Relaxed structures: P41212 MgAs4(100) on Cmc21 Bi2SiO5(110)

1 cell of MgAs4(100) on 2 of Bi2SiO5(110), with [010] along [001]; the film is strained by +1.6% and −1.7% in the plane and +0.3% along its normal. The learned potential PET-MAD placed the film on the substrate, for up to three pairs of terminations. DFT then relaxed up to 6 Å on each side of the interface, with the rest of the substrate held and the rest of the film rigid, and the same atoms of each slab alone.

The interface (72 As, 32 Bi, 18 Mg, 80 O and 16 Si atoms), relaxed in r2SCAN+rVV10:
218
Lattice="5.3101 0 0 0 16.0916 0 0 0 60.48" pbc="T T F"
Bi 4.846 4.346 7.368
Bi 4.846 12.392 7.368
O 3.321 5.763 7.856
O 3.321 13.808 7.856
O 3.7 2.759 7.958
O 3.7 10.805 7.958
O 3.202 0.245 8.988
O 0.659 3.653 8.973
O 3.202 8.29 8.988
O 0.659 11.699 8.973
Si 3.053 6.719 9.135
Si 3.053 14.765 9.135
Bi 5.043 1.538 9.16
Bi 5.043 9.583 9.16
O 1.515 6.429 9.699
O 1.515 14.475 9.699
O 4.144 6.163 10.259
O 4.144 14.209 10.259
Bi 2.441 3.776 10.482
Bi 2.441 11.821 10.482
Si 0.353 6.205 10.873
Si 0.353 14.251 10.873
O 4.101 2.148 10.971
O 4.101 10.194 10.971
O 1.429 2.044 11.161
O 1.429 10.09 11.161
O 0.705 4.795 11.552
O 0.705 12.841 11.552
O 0.42 7.441 11.895
O 0.42 15.487 11.895
Bi 2.646 0.336 12.042
Bi 2.646 8.382 12.042
Bi 5.302 2.786 12.719
Bi 5.302 10.832 12.719
O 3.047 3.943 12.789
O 3.047 11.989 12.789
O 4.106 1.097 13.602
O 4.106 9.143 13.602
O 1.451 1.062 13.7
O 3.047 6.556 13.733
O 1.451 9.107 13.7
O 3.047 14.602 13.733
Si 2.939 4.976 14.018
Si 2.939 13.022 14.018
Bi 0.021 7.507 14.354
Bi 0.021 15.553 14.354
O 1.522 4.688 14.816
O 1.522 12.733 14.816
O 4.177 4.599 15.061
O 4.177 12.645 15.061
Bi 2.676 1.78 15.523
Bi 2.676 9.825 15.523
Si 0.284 4.311 15.86
Si 0.284 12.357 15.86
O 0.392 2.731 16.144
O 0.392 10.777 16.144
O 4.106 0.179 16.177
O 4.106 8.225 16.177
O 1.451 0.144 16.275
O 1.451 8.19 16.275
O 0.392 5.344 17.088
O 0.392 13.39 17.088
Bi 2.676 6.473 17.219
Bi 2.676 14.518 17.219
Bi 0.021 0.957 17.8
Bi 0.021 9.003 17.8
O 3.047 2.085 17.931
O 3.047 10.131 17.931
O 4.106 7.285 18.744
O 4.106 15.331 18.744
O 1.451 7.25 18.842
O 1.451 15.296 18.842
O 3.047 4.699 18.875
O 3.047 12.744 18.875
Si 2.939 3.119 19.159
Si 2.939 11.165 19.159
Bi 0.021 5.65 19.496
Bi 0.021 13.696 19.496
O 1.522 2.83 19.958
O 1.522 10.876 19.958
O 4.177 2.742 20.203
O 4.177 10.788 20.203
Bi 2.676 7.968 20.665
Bi 2.676 16.014 20.665
Si 0.284 2.453 21.002
Si 0.284 10.499 21.002
O 0.392 0.874 21.286
O 4.106 6.368 21.319
O 0.392 8.919 21.286
O 4.106 14.414 21.319
O 1.451 6.332 21.417
O 1.451 14.378 21.417
O 0.39 3.516 22.211
O 0.433 11.53 22.22
Bi 2.713 4.649 22.292
Bi 2.626 12.644 22.37
Bi 0.027 7.18 22.911
O 3.096 8.12 23.019
Bi 5.293 15.12 23.033
O 3.055 0.161 23.384
O 3.183 10.769 23.679
O 4.151 5.425 23.81
O 3.201 2.847 23.922
O 4.087 13.459 23.934
O 1.52 5.366 23.991
O 1.442 13.407 24.048
Si 3.003 9.266 24.151
Si 3.012 1.329 24.481
Bi 5.294 3.724 24.524
Bi 5.127 11.781 24.801
O 1.564 9.024 24.88
O 4.236 8.921 25.201
O 1.603 1.332 25.35
O 4.277 1.215 25.57
Bi 2.688 6.141 25.624
Bi 2.4 14.008 25.865
Si 0.37 8.691 25.966
O 3.498 12.01 26.231
O 0.457 15.21 26.151
Si 0.377 0.697 26.311
O 4.165 4.555 26.34
O 0.502 7.119 26.286
O 1.026 12.599 26.728
O 1.57 4.707 26.821
O 0.508 9.792 27.112
Bi 2.883 3.135 27.395
Mg 0.039 5.702 27.613
Bi 2.194 11.096 27.679
O 0.44 1.404 27.775
As 3.482 8.003 28.474
As 4.338 4.017 29.466
As 1.764 6.742 29.587
As 4.867 11.268 29.676
Mg 0.345 1.679 29.75
As 4.316 9.068 30.45
As 1.501 11.891 30.848
As 2.038 15.957 30.971
As 3.064 5.237 31.076
As 0.883 7.944 31.472
As 5.015 13.329 31.635
As 1.231 3.819 31.743
As 3.728 1.208 32.105
Mg 2.466 9.915 32.452
Mg 5.14 5.904 32.916
As 1.161 14.905 32.96
As 3.963 12.032 33.433
As 2.364 2.687 33.579
As 3.574 7.947 33.884
As 4.612 16.05 33.991
As 0.497 10.754 34.352
As 4.219 3.952 34.5
As 1.768 6.726 34.934
Mg 3.028 14.014 35.042
Mg 0.378 1.938 35.613
As 4.424 9.223 35.729
As 1.554 12 36.153
As 3.16 5.196 36.304
As 1.948 16.013 36.558
As 0.897 7.973 36.812
As 4.994 13.244 37.057
As 1.285 3.957 37.209
As 3.726 1.181 37.635
Mg 2.467 9.985 37.756
Mg 5.124 5.971 38.32
As 1.069 14.771 38.439
As 3.938 11.998 38.861
As 2.344 2.717 39.014
As 3.551 7.979 39.267
As 4.603 16.033 39.518
As 0.497 10.754 39.77
As 4.219 3.952 39.918
As 1.768 6.726 40.352
Mg 3.028 14.014 40.46
Mg 0.378 1.938 41.032
As 4.424 9.223 41.147
As 1.554 12 41.571
As 3.16 5.196 41.722
As 1.948 16.013 41.976
As 0.897 7.973 42.23
As 4.994 13.244 42.475
As 1.285 3.957 42.627
As 3.726 1.181 43.053
Mg 2.467 9.985 43.174
Mg 5.124 5.971 43.738
As 1.069 14.771 43.858
As 3.938 11.998 44.279
As 2.344 2.717 44.432
As 3.551 7.979 44.685
As 4.603 16.033 44.937
As 0.497 10.754 45.188
As 4.219 3.952 45.336
As 1.768 6.726 45.77
Mg 3.028 14.014 45.878
Mg 0.378 1.938 46.45
As 4.424 9.223 46.565
As 1.554 12 46.989
As 3.16 5.196 47.14
As 1.948 16.013 47.394
As 0.878 7.961 47.637
As 4.984 13.241 47.788
As 1.297 3.953 48.086
As 3.721 1.131 48.543
Mg 2.431 9.979 48.518
Mg 5.152 5.955 49.17
As 0.962 14.772 49.226
As 3.987 11.892 49.502
As 2.242 2.611 49.873
As 3.61 8.04 50.081
As 4.577 15.988 50.457
As 0.66 10.986 50.577
As 4.206 3.732 50.772
Mg 2.924 13.838 50.883
As 1.749 6.825 51.118
As 3.764 5.664 51.913
As 4.652 9.341 51.875
As 1.26 12.469 52.422
Mg 2.407 10.258 52.923
As 0.979 8.031 53.103

The strained slab of P41212 MgAs4(100) alone (72 As and 18 Mg atoms), relaxed in r2SCAN+rVV10:
90
Lattice="5.3101 0 0 0 16.0916 0 0 0 38.4" pbc="T T F"
As 3.691 7.957 6.784
Mg 5.142 5.718 6.984
As 3.854 3.579 7.483
As 2.049 6.679 8.047
As 1.137 10.323 8.06
As 4.41 9.172 8.764
Mg 0.258 2.212 9.005
As 1.608 12.309 9.126
As 3.328 5.023 9.373
As 1.912 0.059 9.477
As 1.004 8.016 9.82
As 4.953 13.418 10.051
As 1.331 4.148 10.429
As 3.622 1.27 10.703
Mg 2.507 10.126 10.808
Mg 5.118 6.071 11.443
As 1.073 14.925 11.399
As 3.983 12.111 11.862
As 2.348 2.813 12.147
As 3.553 8.094 12.304
As 4.592 0.035 12.543
As 0.518 10.85 12.811
As 4.24 4.048 12.959
As 1.789 6.822 13.393
Mg 3.049 14.109 13.501
Mg 0.399 2.034 14.072
As 4.444 9.319 14.188
As 1.575 12.096 14.612
As 3.18 5.292 14.763
As 1.969 0.017 15.017
As 0.917 8.069 15.271
As 5.015 13.34 15.516
As 1.306 4.053 15.668
As 3.746 1.277 16.095
Mg 2.488 10.08 16.215
Mg 5.145 6.066 16.779
As 1.09 14.867 16.898
As 3.959 12.094 17.32
As 2.365 2.812 17.473
As 3.572 8.074 17.726
As 4.624 0.037 17.977
As 0.518 10.85 18.229
As 4.24 4.048 18.377
As 1.789 6.822 18.811
Mg 3.049 14.109 18.919
Mg 0.399 2.034 19.491
As 4.444 9.319 19.606
As 1.575 12.096 20.03
As 3.18 5.292 20.181
As 1.969 0.017 20.435
As 0.917 8.069 20.689
As 5.015 13.34 20.934
As 1.306 4.053 21.086
As 3.746 1.277 21.513
Mg 2.488 10.08 21.634
Mg 5.145 6.066 22.197
As 1.09 14.867 22.317
As 3.959 12.094 22.738
As 2.365 2.812 22.891
As 3.572 8.074 23.145
As 4.624 0.037 23.395
As 0.518 10.85 23.648
As 4.24 4.048 23.795
As 1.789 6.822 24.229
Mg 3.049 14.109 24.337
Mg 0.399 2.034 24.909
As 4.444 9.319 25.024
As 1.575 12.096 25.448
As 3.18 5.292 25.599
As 1.969 0.017 25.853
As 0.899 8.057 26.096
As 5.005 13.337 26.247
As 1.318 4.049 26.545
As 3.742 1.227 27.002
Mg 2.452 10.075 26.977
Mg 5.173 6.05 27.629
As 0.982 14.868 27.685
As 4.008 11.988 27.961
As 2.263 2.707 28.332
As 3.63 8.135 28.54
As 4.598 16.084 28.916
As 0.681 11.082 29.035
As 4.227 3.828 29.231
Mg 2.944 13.933 29.342
As 1.77 6.92 29.577
As 4.673 9.437 30.334
As 3.785 5.759 30.372
As 1.28 12.565 30.881
Mg 2.428 10.354 31.382
As 1 8.127 31.562

The strained slab of P41212 MgAs4(100) alone (72 As and 18 Mg atoms), relaxed in r2SCAN+rVV10:
90
Lattice="5.3101 0 0 0 16.0916 0 0 0 40.32" pbc="T T F"
As 3.248 12.363 7.302
Mg 4.74 14.474 7.39
As 3.756 0.789 7.873
As 1.758 13.861 8.411
As 0.303 2.042 8.912
Mg 4.221 11.013 9.383
As 2.981 15.585 9.751
As 0.534 12.896 10.27
As 0.108 8.8 10.475
As 4.365 3.334 10.599
As 1.191 0.786 10.799
As 0.665 4.897 11.064
As 2.303 11.604 11.211
As 3.566 7.582 11.532
Mg 4.896 14.906 11.769
Mg 2.196 2.748 12.354
As 0.88 10.024 12.431
As 3.407 12.883 12.928
As 4.953 6.091 12.969
As 3.798 0.782 13.27
As 2.721 8.806 13.472
As 1.513 14.108 13.765
As 3.101 4.819 13.913
As 0.242 2.045 14.347
Mg 4.292 10.849 14.455
Mg 1.632 6.833 15.026
As 2.897 15.639 15.142
As 0.456 12.863 15.566
As 4.161 3.575 15.716
As 0.062 8.85 15.971
As 1.114 0.798 16.225
As 2.326 11.618 16.47
As 0.725 4.814 16.622
As 3.595 7.59 17.048
Mg 4.853 14.878 17.169
Mg 2.196 2.8 17.733
As 0.941 10.092 17.852
As 3.382 12.864 18.274
As 4.976 6.054 18.427
As 3.769 0.792 18.68
As 2.717 8.83 18.931
As 1.513 14.108 19.183
As 3.101 4.819 19.331
As 0.242 2.045 19.765
Mg 4.292 10.849 19.873
Mg 1.632 6.833 20.445
As 2.897 15.639 20.56
As 0.456 12.863 20.984
As 4.161 3.575 21.135
As 0.062 8.85 21.389
As 1.114 0.798 21.643
As 2.326 11.618 21.888
As 0.725 4.814 22.04
As 3.595 7.59 22.466
Mg 4.853 14.878 22.587
Mg 2.196 2.8 23.151
As 0.941 10.092 23.27
As 3.382 12.864 23.692
As 4.976 6.054 23.845
As 3.769 0.792 24.098
As 2.717 8.83 24.349
As 1.513 14.108 24.601
As 3.101 4.819 24.749
As 0.242 2.045 25.183
Mg 4.292 10.849 25.291
Mg 1.632 6.833 25.863
As 2.897 15.639 25.978
As 0.456 12.863 26.402
As 4.161 3.575 26.553
As 0.062 8.85 26.807
As 1.127 0.792 27.043
As 2.329 11.637 27.345
As 0.75 4.786 27.377
As 3.53 7.637 27.846
Mg 4.891 14.905 28.021
Mg 2.231 2.74 28.55
As 0.911 10.105 28.732
As 4.927 6.059 29.078
As 3.29 12.94 29.145
As 3.827 0.81 29.536
As 2.727 8.853 29.785
As 1.499 14.225 29.901
As 3.161 4.782 30.028
As 0.306 2.089 30.544
Mg 1.537 6.662 30.845
As 2.863 15.615 31.367
As 4.409 3.828 31.873
As 1.079 0.804 32.451
Mg 2.07 3.201 32.878
As 0.609 5.335 32.938
